Relaxed structures: Cmcm TiSi2(010) on I41/a BaWO4(001)

5 cells of TiSi2(010) on 2 of BaWO4(001), with [201] along [110]; the film is strained by +0.7% and −0.4% in the plane and +0.0% along its normal. The learned potential PET-MAD placed the film on the substrate, for up to three pairs of terminations. DFT then relaxed up to 6 Å on each side of the interface, with the rest of the substrate held and the rest of the film rigid, and the same atoms of each slab alone.

The interface (12 Ba, 48 O, 40 Si, 20 Ti and 12 W atoms), relaxed in r2SCAN+rVV10:
132
Lattice="5.609 5.609 0 -5.609 5.609 0 0 0 44.8" pbc="T T F"
O -1.224 2.014 6.918
O 1.208 3.602 6.917
O -1.224 7.623 6.918
O 1.208 9.211 6.917
Ba -2.804 5.607 7.838
Ba 2.805 5.607 7.838
W -0.004 2.802 7.923
W -0.004 8.411 7.923
O 0.81 1.493 8.857
O -0.814 4.106 8.868
O 0.81 7.102 8.857
O -0.814 9.715 8.868
O -3.533 4.098 9.992
O 2.076 4.098 9.992
O -2.076 7.116 9.993
O 3.533 7.116 9.993
Ba 0.001 0 10.98
W -2.804 2.803 10.981
Ba 0.001 5.609 10.98
W -2.804 8.412 10.981
O 1.509 2.088 11.979
O -1.509 3.521 11.979
O 1.509 7.697 11.979
O -1.509 9.13 11.979
O -4.1 4.892 13.119
O 1.509 4.892 13.119
O -1.509 6.326 13.119
O 4.1 6.326 13.119
Ba 0 2.804 14.119
W -2.804 5.609 14.119
W 2.804 5.609 14.119
Ba 0 8.414 14.119
O -2.088 4.314 15.119
O 3.521 4.314 15.119
O -3.521 6.904 15.119
O 2.088 6.904 15.119
O -0.717 1.295 16.259
O 0.717 4.314 16.259
O -0.717 6.904 16.259
O 0.717 9.923 16.259
W 0 0 17.259
Ba -2.804 2.804 17.259
Ba 2.804 2.804 17.259
W 0 5.609 17.259
O -1.295 4.892 18.259
O 4.314 4.892 18.259
O -4.314 6.326 18.259
O 1.295 6.326 18.259
O -1.295 2.088 19.399
O 1.295 3.521 19.399
O -1.295 7.697 19.399
O 1.295 9.13 19.399
W -0.016 2.826 20.383
W 0.017 8.391 20.383
Ba -2.854 5.605 20.481
Ba 2.857 5.612 20.482
O 0.655 1.484 21.327
O -0.661 4.185 21.347
O 0.663 7.031 21.346
O -0.651 9.733 21.329
O -1.624 1.96 22.858
O 1.626 9.252 22.863
O 2.908 4.333 23.01
O -2.905 6.876 23.01
Ba 0.004 5.605 23.524
Ba -5.604 5.61 23.561
W -2.802 2.801 23.887
W -2.801 8.409 23.931
O 1.023 3.084 24.48
O -1.96 4.36 24.494
O 1.969 6.849 24.494
O -1.016 8.123 24.479
Ti 1.185 3.254 26.407
Ti -2.241 4.382 26.4
Ti 2.251 6.827 26.399
Ti -1.177 7.956 26.406
Ti -5.604 5.605 26.759
Si -1.099 2.209 26.919
Si 3.36 4.558 26.875
Si 0.005 5.605 26.923
Si -3.35 6.652 26.875
Si 1.109 8.999 26.918
Si -2.8 2.8 28.52
Si 1.696 5.059 28.519
Si -1.686 6.151 28.519
Si 0.579 1.68 28.575
Si -0.569 9.53 28.575
Ti -0.542 3.933 29.174
Ti -3.91 5.031 29.204
Ti 3.92 6.179 29.204
Ti 0.552 7.277 29.174
Ti -2.8 8.409 29.165
Si -1.117 2.241 31.171
Si 1.132 3.366 31.158
Si -2.238 4.484 31.16
Si 3.37 4.482 31.166
Si -5.604 5.605 31.167
Si 0.005 5.605 31.164
Si -3.36 6.727 31.166
Si 2.248 6.725 31.16
Si -1.122 7.844 31.158
Si 1.127 8.969 31.171
Ti 0.566 1.678 33.151
Ti -2.8 2.8 33.151
Ti 1.688 5.044 33.151
Ti -1.678 6.166 33.151
Ti -0.556 9.531 33.151
Si -0.556 3.922 33.766
Si -3.921 5.044 33.766
Si 3.931 6.165 33.766
Si 0.566 7.287 33.766
Si -2.799 8.409 33.766
Si 1.127 3.36 35.391
Si -2.239 4.482 35.391
Si -5.604 5.604 35.391
Si 2.248 6.726 35.391
Si -1.117 7.847 35.391
Ti -1.117 2.239 35.868
Ti 3.37 4.483 35.868
Ti 0.005 5.605 35.868
Ti -3.36 6.726 35.868
Ti 1.127 8.97 35.868
Si 0.564 1.683 37.884
Si -2.802 2.805 37.884
Si -0.557 3.921 37.895
Si -3.922 5.043 37.895
Si 1.686 5.048 37.884
Si -1.68 6.17 37.884
Si 3.931 6.165 37.895
Si 0.565 7.287 37.895
Si -2.8 8.409 37.895
Si -0.558 9.536 37.884

The strained slab of Cmcm TiSi2(010) alone (40 Si and 20 Ti atoms), relaxed in r2SCAN+rVV10:
60
Lattice="5.609 5.609 0 -5.609 5.609 0 0 0 25.6" pbc="T T F"
Ti 1.143 3.356 7.118
Ti -2.24 4.484 7.12
Ti -5.593 5.602 7.114
Ti 2.257 6.724 7.124
Ti -1.12 7.848 7.116
Si 3.378 4.482 7.243
Si -3.355 6.724 7.201
Si -1.109 2.238 7.312
Si 0.011 5.602 7.322
Si 1.131 8.967 7.284
Si 0.593 1.672 9.013
Si -2.798 2.799 9.031
Si 1.709 5.04 9.026
Si -1.694 6.169 9.015
Si -0.557 9.531 9.016
Ti -0.548 3.921 9.715
Ti -3.92 5.037 9.724
Ti 3.944 6.168 9.72
Ti 0.567 7.283 9.717
Ti -2.791 8.41 9.725
Si -1.109 2.238 11.69
Si 1.134 3.359 11.687
Si -2.232 4.481 11.687
Si 3.378 4.482 11.691
Si -5.598 5.603 11.688
Si 0.011 5.602 11.689
Si -3.354 6.724 11.691
Si 2.255 6.725 11.686
Si -1.111 7.846 11.688
Si 1.132 8.967 11.691
Ti 0.573 1.677 13.683
Ti -2.793 2.799 13.683
Ti 1.694 5.042 13.683
Ti -1.671 6.164 13.683
Ti -0.549 9.529 13.683
Si -0.549 3.92 14.297
Si -3.915 5.042 14.297
Si 3.938 6.164 14.297
Si 0.572 7.285 14.297
Si -2.793 8.407 14.297
Si 1.133 3.358 15.922
Si -2.232 4.48 15.922
Si -5.598 5.602 15.922
Si 2.255 6.724 15.922
Si -1.111 7.846 15.922
Ti -1.11 2.238 16.4
Ti 3.377 4.481 16.4
Ti 0.011 5.603 16.4
Ti -3.354 6.725 16.4
Ti 1.133 8.968 16.4
Si 0.57 1.681 18.416
Si -2.795 2.803 18.416
Si -0.55 3.92 18.427
Si -3.916 5.042 18.427
Si 1.692 5.047 18.416
Si -1.673 6.168 18.416
Si 3.937 6.163 18.427
Si 0.572 7.285 18.427
Si -2.794 8.407 18.427
Si -0.552 9.534 18.416

The interface (12 Ba, 48 O, 40 Si, 20 Ti and 12 W atoms), relaxed in r2SCAN+rVV10:
132
Lattice="5.609 5.609 0 -5.609 5.609 0 0 0 44.8" pbc="T T F"
O -1.224 2.014 6.738
O 1.208 3.602 6.737
O -1.224 7.623 6.738
O 1.208 9.211 6.737
W -0.004 2.802 7.742
Ba -2.804 5.607 7.658
Ba 2.805 5.607 7.658
W -0.004 8.411 7.742
O 0.81 1.493 8.677
O -0.814 4.106 8.688
O 0.81 7.102 8.677
O -0.814 9.715 8.688
O -3.533 4.098 9.812
O 2.076 4.098 9.812
O -2.076 7.116 9.813
O 3.533 7.116 9.813
Ba 0.001 0 10.799
W -2.804 2.803 10.801
Ba 0.001 5.609 10.799
W -2.804 8.412 10.801
O 1.509 2.088 11.799
O -1.509 3.521 11.799
O 1.509 7.697 11.799
O -1.509 9.13 11.799
O -4.1 4.892 12.939
O 1.509 4.892 12.939
O -1.509 6.326 12.939
O 4.1 6.326 12.939
Ba 0 2.804 13.939
W -2.804 5.609 13.939
W 2.804 5.609 13.939
Ba 0 8.414 13.939
O -2.088 4.314 14.939
O 3.521 4.314 14.939
O -3.521 6.904 14.939
O 2.088 6.904 14.939
O -0.717 1.295 16.079
O 0.717 4.314 16.079
O -0.717 6.904 16.079
O 0.717 9.923 16.079
W 0 0 17.079
Ba -2.804 2.804 17.079
Ba 2.804 2.804 17.079
W 0 5.609 17.079
O -1.295 4.892 18.079
O 4.314 4.892 18.079
O -4.314 6.326 18.079
O 1.295 6.326 18.079
O -1.295 2.088 19.219
O 1.295 3.521 19.219
O -1.295 7.697 19.219
O 1.295 9.13 19.219
W -0.006 2.816 20.211
Ba -2.836 5.605 20.249
W 0.004 8.406 20.209
Ba 2.831 5.611 20.251
O -0.742 4.118 21.169
O 0.742 7.108 21.172
O -0.658 9.701 21.244
O 0.645 1.519 21.252
O 2.071 4.081 22.336
O -2.077 7.108 22.334
O -3.345 4.262 22.652
O 3.296 6.931 22.693
Ba 0.025 5.625 23.288
W -2.823 8.389 23.338
Ba 5.585 5.592 23.44
W -2.796 2.818 23.542
O -1.086 3.359 24.115
O 1.138 7.877 24.218
O 1.499 2.087 24.351
O -1.547 9.067 24.374
Si -1.199 3.334 25.892
Si 1.027 7.828 25.983
Si 2.137 4.535 26.46
Si -2.284 6.624 26.465
Si 5.543 5.583 26.637
Ti 1.095 2.22 26.738
Ti -1.232 8.944 26.741
Ti -3.43 4.416 26.844
Ti 3.287 6.732 26.848
Ti -0.074 5.583 26.871
Si -0.622 1.67 28.772
Si 2.734 2.776 28.761
Si 0.49 3.9 28.775
Si -1.764 5.005 28.787
Si 3.849 5.015 28.797
Si -3.995 6.147 28.796
Si 1.614 6.154 28.788
Si -0.634 7.262 28.776
Si 2.734 8.383 28.772
Si 0.476 9.491 28.777
Ti -1.193 3.336 30.806
Ti 2.167 4.454 30.785
Ti 5.536 5.58 30.779
Ti -2.313 6.706 30.785
Ti 1.046 7.824 30.806
Si 1.049 2.214 31.359
Si -3.438 4.458 31.359
Si -0.073 5.58 31.359
Si 3.292 6.701 31.359
Si -1.195 8.945 31.359
Si -0.634 1.655 32.945
Si 2.731 2.776 32.945
Si -1.756 5.02 32.945
Si 1.609 6.142 32.945
Si 0.487 9.507 32.945
Ti 0.488 3.899 33.51
Ti 3.853 5.021 33.51
Ti -3.999 6.143 33.51
Ti -0.634 7.265 33.51
Ti 2.731 8.386 33.51
Si 1.049 2.218 35.521
Si -1.194 3.339 35.51
Si -3.438 4.462 35.521
Si 2.172 4.461 35.51
Si -0.073 5.584 35.521
Si 5.537 5.583 35.51
Si -2.315 6.705 35.51
Si 3.293 6.706 35.521
Si 1.05 7.826 35.51
Si -1.194 8.949 35.521
Ti -0.637 1.653 37.478
Ti 2.728 2.775 37.478
Ti -1.759 5.018 37.478
Ti 1.607 6.14 37.478
Ti 0.485 9.505 37.478
Si 0.484 3.897 38.064
Si 3.85 5.018 38.064
Si -4.003 6.14 38.064
Si -0.637 7.262 38.064
Si 2.728 8.384 38.064

The strained slab of Cmcm TiSi2(010) alone (40 Si and 20 Ti atoms), relaxed in r2SCAN+rVV10:
60
Lattice="5.609 5.609 0 -5.609 5.609 0 0 0 25.6" pbc="T T F"
Si -1.201 3.335 7.004
Si 2.164 4.457 7.004
Si 5.53 5.579 7.004
Si -2.323 6.701 7.004
Si 1.042 7.823 7.004
Ti 1.042 2.214 7.477
Ti -3.445 4.457 7.477
Ti -0.079 5.579 7.477
Ti 3.286 6.701 7.477
Ti -1.201 8.945 7.477
Si -0.64 1.653 9.44
Si 2.725 2.775 9.44
Si 0.481 3.897 9.444
Si -1.762 5.018 9.44
Si 3.847 5.018 9.444
Si -4.006 6.14 9.444
Si 1.603 6.14 9.44
Si -0.64 7.262 9.444
Si 2.725 8.384 9.444
Si 0.481 9.505 9.44
Ti -1.201 3.335 11.435
Ti 2.164 4.457 11.435
Ti 5.529 5.579 11.435
Ti -2.323 6.701 11.435
Ti 1.042 7.823 11.435
Si 1.042 2.213 12.014
Si -3.445 4.457 12.014
Si -0.08 5.579 12.014
Si 3.286 6.7 12.014
Si -1.201 8.944 12.014
Si -0.641 1.654 13.6
Si 2.724 2.776 13.6
Si -1.763 5.019 13.6
Si 1.603 6.141 13.6
Si 0.481 9.506 13.6
Ti 0.481 3.898 14.164
Ti 3.847 5.02 14.164
Ti -4.006 6.142 14.164
Ti -0.64 7.264 14.164
Ti 2.725 8.386 14.164
Si 1.043 2.217 16.176
Si -1.2 3.338 16.164
Si -3.445 4.461 16.176
Si 2.165 4.46 16.164
Si -0.079 5.583 16.176
Si 5.53 5.582 16.164
Si -2.322 6.704 16.164
Si 3.286 6.705 16.176
Si 1.043 7.825 16.164
Si -1.201 8.948 16.176
Ti -0.643 1.652 18.133
Ti 2.722 2.774 18.133
Ti -1.765 5.017 18.133
Ti 1.6 6.139 18.133
Ti 0.478 9.505 18.133
Si 0.478 3.896 18.719
Si 3.843 5.018 18.719
Si -4.009 6.139 18.719
Si -0.644 7.261 18.719
Si 2.721 8.383 18.719

The interface (12 Ba, 48 O, 40 Si, 20 Ti and 12 W atoms), relaxed in r2SCAN+rVV10:
132
Lattice="5.609 5.609 0 -5.609 5.609 0 0 0 44.8" pbc="T T F"
O -1.224 2.014 7.021
O 1.208 3.602 7.021
O -1.224 7.623 7.021
O 1.208 9.211 7.021
Ba -2.804 5.607 7.941
Ba 2.805 5.607 7.941
W -0.004 2.802 8.026
W -0.004 8.411 8.026
O 0.81 1.493 8.96
O -0.814 4.106 8.971
O 0.81 7.102 8.96
O -0.814 9.715 8.971
O -3.533 4.098 10.095
O 2.076 4.098 10.095
O -2.076 7.116 10.097
O 3.533 7.116 10.097
Ba 0.001 0 11.083
W -2.804 2.803 11.085
Ba 0.001 5.609 11.083
W -2.804 8.412 11.085
O 1.509 2.088 12.082
O -1.509 3.521 12.082
O 1.509 7.697 12.082
O -1.509 9.13 12.082
O -4.1 4.892 13.222
O 1.509 4.892 13.222
O -1.509 6.326 13.222
O 4.1 6.326 13.222
Ba 0 2.804 14.222
W -2.804 5.609 14.222
W 2.804 5.609 14.222
Ba 0 8.414 14.222
O -2.088 4.314 15.222
O 3.521 4.314 15.222
O -3.521 6.904 15.222
O 2.088 6.904 15.222
O -0.717 1.295 16.362
O 0.717 4.314 16.362
O -0.717 6.904 16.362
O 0.717 9.923 16.362
W 0 0 17.362
Ba -2.804 2.804 17.362
Ba 2.804 2.804 17.362
W 0 5.609 17.362
O -1.295 4.892 18.362
O 4.314 4.892 18.362
O -4.314 6.326 18.362
O 1.295 6.326 18.362
O -1.295 2.088 19.502
O 1.295 3.521 19.502
O -1.295 7.697 19.502
O 1.295 9.13 19.502
W 0 2.805 20.484
W 0.002 8.409 20.484
Ba -2.806 5.6 20.597
Ba 2.811 5.617 20.601
O 0.693 1.504 21.479
O -0.697 4.106 21.474
O 0.702 7.109 21.474
O -0.688 9.709 21.482
O 2.244 4.156 22.938
O -2.243 7.063 22.926
O -3.353 4.085 23.016
O 3.391 7.114 23.003
Ba -5.596 5.601 23.577
Ba -0.015 5.611 23.576
W -2.796 8.415 23.963
W -2.785 2.791 24.114
O 1.186 2.135 24.665
O -1.132 3.47 24.742
O 1.181 7.702 24.742
O -1.146 9.044 24.653
Si 1.161 2.152 26.442
Si 2.218 4.454 26.422
Si -2.16 6.697 26.42
Si -1.106 8.999 26.431
Si -1.023 3.397 26.484
Si -3.373 4.505 26.46
Si 3.43 6.648 26.456
Si 1.074 7.755 26.485
Si 0.032 5.574 26.712
Si 0.028 11.184 26.716
Ti -2.776 8.38 28.443
Ti -0.557 1.679 28.491
Ti -1.696 5 28.483
Ti 1.757 6.152 28.485
Ti 0.614 9.473 28.491
Si 0.595 3.905 29.084
Si 3.982 5.002 29.089
Si -3.923 6.149 29.09
Si -0.536 7.247 29.082
Si 2.834 8.381 29.096
Si -1.086 3.331 30.695
Si 2.284 4.449 30.681
Si -2.225 6.703 30.681
Si 1.144 7.821 30.694
Si 0.029 11.185 30.701
Ti 1.151 2.21 31.235
Ti -3.336 4.454 31.235
Ti 0.029 5.576 31.235
Ti 3.395 6.698 31.235
Ti -1.092 8.941 31.235
Si -0.532 1.649 33.217
Si 0.589 3.894 33.218
Si -1.653 5.015 33.217
Si 3.954 5.015 33.218
Si -3.898 6.137 33.218
Si 1.712 6.137 33.217
Si -0.533 7.259 33.218
Si -2.775 8.38 33.217
Si 2.833 8.381 33.218
Si 0.59 9.502 33.217
Ti -1.096 3.331 35.173
Ti 2.269 4.452 35.173
Ti -2.218 6.696 35.173
Ti 1.147 7.818 35.173
Ti 0.026 11.183 35.173
Si 1.149 2.208 35.841
Si -3.338 4.451 35.841
Si 0.027 5.573 35.841
Si 3.392 6.695 35.841
Si -1.095 8.938 35.841
Si -0.533 1.646 37.574
Si -1.655 5.011 37.574
Si 1.711 6.133 37.574
Si -2.776 8.377 37.574
Si 0.589 9.498 37.574
Ti 0.588 3.89 37.744
Ti 3.954 5.011 37.744
Ti -3.899 6.133 37.744
Ti -0.534 7.255 37.744
Ti 2.832 8.377 37.744

The strained slab of Cmcm TiSi2(010) alone (40 Si and 20 Ti atoms), relaxed in r2SCAN+rVV10:
60
Lattice="5.609 5.609 0 -5.609 5.609 0 0 0 25.6" pbc="T T F"
Si -1.088 3.328 7.13
Si 2.277 4.45 7.129
Si -2.21 6.693 7.129
Si 1.155 7.815 7.129
Si 0.034 11.181 7.128
Si 1.155 2.206 7.159
Si -3.332 4.45 7.16
Si 0.034 5.572 7.159
Si 3.399 6.693 7.159
Si -1.088 8.937 7.159
Ti -0.527 1.645 9.22
Ti -1.649 5.01 9.22
Ti 1.716 6.132 9.22
Ti -2.771 8.376 9.22
Ti 0.595 9.498 9.22
Si 0.594 3.889 9.684
Si 3.96 5.011 9.683
Si -3.893 6.132 9.683
Si -0.527 7.254 9.684
Si 2.838 8.376 9.684
Si -1.088 3.328 11.313
Si 2.277 4.45 11.313
Si -2.21 6.693 11.313
Si 1.155 7.815 11.313
Si 0.034 11.18 11.313
Ti 1.156 2.206 11.916
Ti -3.332 4.45 11.916
Ti 0.034 5.571 11.916
Ti 3.399 6.693 11.916
Ti -1.088 8.937 11.916
Si -0.527 1.645 13.898
Si 0.593 3.889 13.899
Si -1.649 5.01 13.898
Si 3.959 5.011 13.899
Si -3.894 6.133 13.899
Si 1.716 6.132 13.898
Si -0.528 7.254 13.899
Si -2.771 8.376 13.898
Si 2.837 8.376 13.899
Si 0.594 9.498 13.898
Ti -1.092 3.326 15.855
Ti 2.274 4.448 15.855
Ti -2.213 6.692 15.855
Ti 1.152 7.813 15.855
Ti 0.03 11.179 15.855
Si 1.153 2.203 16.522
Si -3.334 4.447 16.522
Si 0.031 5.569 16.522
Si 3.397 6.69 16.522
Si -1.09 8.934 16.522
Si -0.528 1.641 18.255
Si -1.65 5.007 18.255
Si 1.715 6.128 18.255
Si -2.772 8.372 18.255
Si 0.593 9.494 18.255
Ti 0.592 3.885 18.425
Ti 3.958 5.007 18.425
Ti -3.895 6.129 18.425
Ti -0.529 7.25 18.425
Ti 2.836 8.372 18.425
